Relaxed structures: P4/nmm LaCuOS(001) on Fm-3m K2Te(110)

6 cells of LaCuOS(001) on 2 of K2Te(110), with [100] along [001]; the film is strained by +2.5% and −3.3% in the plane and +0.4% along its normal. The learned potential PET-MAD placed the film on the substrate, for up to three pairs of terminations. DFT then relaxed up to 6 Å on each side of the interface, with the rest of the substrate held and the rest of the film rigid, and the same atoms of each slab alone.

The interface (36 Cu, 28 K, 36 La, 36 O, 36 S and 14 Te atoms), relaxed in r2SCAN+rVV10:
186
Lattice="0 8.1311 0 -11.4991 0 0 0 0 57.6" pbc="T T F"
K -8.63 1.867 6.824
K -2.88 1.867 6.824
K -8.629 6.262 6.82
K -2.879 6.262 6.82
Te -5.755 8.13 6.89
Te -0.005 8.13 6.89
Te -8.63 4.066 9.56
Te -2.881 4.066 9.56
K -5.752 2.044 9.656
K -0.003 2.044 9.656
K -5.753 6.087 9.658
K -0.003 6.087 9.658
Te -5.75 0 12.483
Te 0 0 12.483
K -8.624 2.033 12.483
K -2.875 2.033 12.483
K -8.624 6.098 12.483
K -2.875 6.098 12.483
K -5.75 2.033 15.358
K 0 2.033 15.358
Te -8.624 4.066 15.358
Te -2.875 4.066 15.358
K -5.75 6.098 15.358
K 0 6.098 15.358
Te -5.75 0 18.233
Te 0 0 18.233
K -8.624 2.033 18.233
K -2.875 2.033 18.233
K -8.624 6.098 18.233
K -2.875 6.098 18.233
K -5.769 2.221 20.883
K -5.767 6.131 21.006
K -0.02 2.011 21.1
Te -8.641 4.065 21.108
Te -2.897 4.066 21.107
K -0.018 5.999 21.124
Te -5.796 0.258 23.574
K -8.754 1.743 23.814
K -2.832 1.742 23.803
Te -0.048 7.85 23.958
K -8.129 5.664 24.28
K -3.46 5.661 24.28
Cu -5.795 2.131 25.411
Cu -9.902 7.631 25.975
Cu -1.704 7.634 25.971
Cu -5.803 7.694 26.036
Cu -9.572 3.31 26.36
Cu -2.026 3.307 26.357
S -7.473 3.301 26.514
S -4.124 3.3 26.516
S -7.864 7.423 26.945
S -3.743 7.422 26.943
S -0.051 3.424 27.08
S -0.057 7.444 27.506
La -5.81 5.433 28.601
La -5.81 1.34 28.657
La -9.661 1.296 28.79
La -1.959 1.296 28.788
La -9.667 5.471 28.767
La -1.952 5.47 28.765
O -5.809 3.39 29.826
O -9.628 3.386 29.939
O -1.991 3.385 29.937
O -5.809 7.439 29.863
O -7.694 1.35 30.024
O -3.925 1.35 30.023
O -7.689 5.411 29.989
O -3.929 5.411 29.988
O -0.06 1.352 30.132
O -0.06 5.413 30.124
O -9.612 7.442 30.071
O -2.007 7.441 30.069
La -7.703 3.391 31.224
La -3.916 3.391 31.223
La -0.06 3.385 31.3
La -7.677 7.438 31.273
La -3.942 7.438 31.272
La -0.06 7.444 31.356
S -9.643 1.347 32.908
S -5.81 1.347 32.908
S -1.977 1.347 32.908
S -9.643 5.413 32.908
S -5.81 5.413 32.908
S -1.977 5.413 32.908
Cu -7.726 1.347 34.272
Cu -3.893 1.347 34.272
Cu -0.06 1.347 34.272
Cu -9.641 3.38 34.26
Cu -5.808 3.38 34.26
Cu -1.975 3.38 34.26
Cu -7.726 5.413 34.272
Cu -3.893 5.413 34.272
Cu -0.06 5.413 34.272
Cu -9.641 7.446 34.26
Cu -5.808 7.446 34.26
Cu -1.975 7.446 34.26
S -7.725 3.38 35.623
S -3.892 3.38 35.623
S -0.059 3.38 35.623
S -7.725 7.446 35.623
S -3.892 7.446 35.623
S -0.059 7.446 35.623
La -9.642 1.347 37.243
La -5.809 1.347 37.243
La -1.976 1.347 37.243
La -9.642 5.413 37.243
La -5.809 5.413 37.243
La -1.976 5.413 37.243
O -9.642 3.379 38.484
O -5.809 3.379 38.484
O -1.976 3.379 38.484
O -9.642 7.445 38.484
O -5.809 7.445 38.484
O -1.976 7.445 38.484
O -7.726 1.347 38.551
O -3.893 1.347 38.551
O -0.06 1.347 38.551
O -7.726 5.412 38.551
O -3.893 5.412 38.551
O -0.06 5.412 38.551
La -7.726 3.38 39.792
La -3.893 3.38 39.792
La -0.06 3.38 39.792
La -7.726 7.445 39.792
La -3.893 7.445 39.792
La -0.06 7.445 39.792
S -9.643 1.347 41.411
S -5.81 1.347 41.411
S -1.977 1.347 41.411
S -9.643 5.413 41.411
S -5.81 5.413 41.411
S -1.977 5.413 41.411
Cu -7.726 1.347 42.775
Cu -3.893 1.347 42.775
Cu -0.06 1.347 42.775
Cu -9.641 3.38 42.762
Cu -5.808 3.38 42.762
Cu -1.975 3.38 42.762
Cu -7.726 5.413 42.775
Cu -3.893 5.413 42.775
Cu -0.06 5.413 42.775
Cu -9.641 7.446 42.762
Cu -5.808 7.446 42.762
Cu -1.975 7.446 42.762
S -7.725 3.38 44.126
S -3.892 3.38 44.126
S -0.059 3.38 44.126
S -7.725 7.446 44.126
S -3.892 7.446 44.126
S -0.059 7.446 44.126
La -9.641 1.347 45.72
La -5.808 1.347 45.72
La -1.975 1.347 45.72
La -9.641 5.412 45.72
La -5.808 5.412 45.72
La -1.975 5.412 45.72
O -7.723 1.347 47.044
O -3.891 1.347 47.044
O -0.058 1.347 47.044
O -9.64 3.38 46.951
O -5.807 3.38 46.951
O -1.974 3.38 46.951
O -7.723 5.412 47.044
O -3.891 5.412 47.044
O -0.058 5.412 47.044
O -9.64 7.446 46.951
O -5.807 7.446 46.951
O -1.974 7.446 46.951
La -7.724 3.379 48.254
La -3.891 3.379 48.254
La -0.058 3.379 48.254
La -7.724 7.445 48.254
La -3.891 7.445 48.254
La -0.058 7.445 48.254
S -9.64 1.352 49.96
S -5.807 1.352 49.96
S -1.974 1.352 49.96
S -9.64 5.418 49.96
S -5.807 5.418 49.96
S -1.974 5.418 49.96
Cu -7.723 1.335 50.829
Cu -3.89 1.335 50.829
Cu -0.057 1.335 50.829
Cu -7.723 5.401 50.829
Cu -3.89 5.401 50.829
Cu -0.057 5.401 50.829

The strained slab of P4/nmm LaCuOS(001) alone (36 Cu, 36 La, 36 O and 36 S atoms), relaxed in r2SCAN+rVV10:
144
Lattice="0 8.1311 0 -11.4991 0 0 0 0 38.4" pbc="T T F"
Cu -9.643 3.37 6.86
Cu -5.81 3.37 6.86
Cu -1.977 3.37 6.86
Cu -9.643 7.436 6.86
Cu -5.81 7.436 6.86
Cu -1.977 7.436 6.86
S -7.726 3.377 7.71
S -3.893 3.377 7.71
S -0.06 3.377 7.71
S -7.726 7.443 7.71
S -3.893 7.443 7.71
S -0.06 7.443 7.71
La -9.647 1.342 9.425
La -5.814 1.342 9.425
La -1.981 1.342 9.425
La -9.647 5.407 9.425
La -5.814 5.407 9.425
La -1.981 5.407 9.425
O -7.73 1.343 10.748
O -3.897 1.343 10.748
O -0.064 1.343 10.748
O -9.646 3.375 10.652
O -5.813 3.375 10.652
O -1.98 3.375 10.652
O -7.73 5.408 10.748
O -3.897 5.408 10.748
O -0.064 5.408 10.748
O -9.646 7.441 10.652
O -5.813 7.441 10.652
O -1.98 7.441 10.652
La -7.73 3.376 11.972
La -3.897 3.376 11.972
La -0.064 3.376 11.972
La -7.73 7.441 11.972
La -3.897 7.441 11.972
La -0.064 7.441 11.972
S -9.647 1.343 13.592
S -5.814 1.343 13.592
S -1.981 1.343 13.592
S -9.647 5.408 13.592
S -5.814 5.408 13.592
S -1.981 5.408 13.592
Cu -9.645 3.376 14.944
Cu -5.812 3.376 14.944
Cu -1.979 3.376 14.944
Cu -9.645 7.441 14.944
Cu -5.812 7.441 14.944
Cu -1.979 7.441 14.944
Cu -7.731 1.343 14.956
Cu -3.898 1.343 14.956
Cu -0.065 1.343 14.956
Cu -7.731 5.408 14.956
Cu -3.898 5.408 14.956
Cu -0.065 5.408 14.956
S -7.729 3.376 16.307
S -3.896 3.376 16.307
S -0.063 3.376 16.307
S -7.729 7.441 16.307
S -3.896 7.441 16.307
S -0.063 7.441 16.307
La -9.646 1.343 17.927
La -5.813 1.343 17.927
La -1.98 1.343 17.927
La -9.646 5.408 17.927
La -5.813 5.408 17.927
La -1.98 5.408 17.927
O -7.73 1.342 19.235
O -3.897 1.342 19.235
O -0.064 1.342 19.235
O -9.646 3.375 19.168
O -5.813 3.375 19.168
O -1.98 3.375 19.168
O -7.73 5.408 19.235
O -3.897 5.408 19.235
O -0.064 5.408 19.235
O -9.646 7.44 19.168
O -5.813 7.44 19.168
O -1.98 7.44 19.168
La -7.73 3.375 20.476
La -3.897 3.375 20.476
La -0.064 3.375 20.476
La -7.73 7.441 20.476
La -3.897 7.441 20.476
La -0.064 7.441 20.476
S -9.647 1.343 22.095
S -5.814 1.343 22.095
S -1.981 1.343 22.095
S -9.647 5.408 22.095
S -5.814 5.408 22.095
S -1.981 5.408 22.095
Cu -9.645 3.376 23.446
Cu -5.812 3.376 23.446
Cu -1.979 3.376 23.446
Cu -9.645 7.441 23.446
Cu -5.812 7.441 23.446
Cu -1.979 7.441 23.446
Cu -7.731 1.343 23.459
Cu -3.898 1.343 23.459
Cu -0.065 1.343 23.459
Cu -7.731 5.408 23.459
Cu -3.898 5.408 23.459
Cu -0.065 5.408 23.459
S -7.729 3.376 24.81
S -3.896 3.376 24.81
S -0.063 3.376 24.81
S -7.729 7.441 24.81
S -3.896 7.441 24.81
S -0.063 7.441 24.81
La -9.646 1.343 26.404
La -5.813 1.343 26.404
La -1.979 1.343 26.404
La -9.646 5.408 26.404
La -5.813 5.408 26.404
La -1.979 5.408 26.404
O -9.645 3.376 27.635
O -5.812 3.376 27.635
O -1.979 3.376 27.635
O -9.645 7.441 27.635
O -5.812 7.441 27.635
O -1.979 7.441 27.635
O -7.728 1.342 27.728
O -3.895 1.342 27.728
O -0.062 1.342 27.728
O -7.728 5.408 27.728
O -3.895 5.408 27.728
O -0.062 5.408 27.728
La -7.728 3.375 28.938
La -3.895 3.375 28.938
La -0.062 3.375 28.938
La -7.728 7.44 28.938
La -3.895 7.44 28.938
La -0.062 7.44 28.938
S -9.645 1.348 30.644
S -5.812 1.348 30.644
S -1.979 1.348 30.644
S -9.645 5.413 30.644
S -5.812 5.413 30.644
S -1.979 5.413 30.644
Cu -7.728 1.331 31.513
Cu -3.894 1.331 31.513
Cu -0.061 1.331 31.513
Cu -7.728 5.396 31.513
Cu -3.894 5.396 31.513
Cu -0.061 5.396 31.513
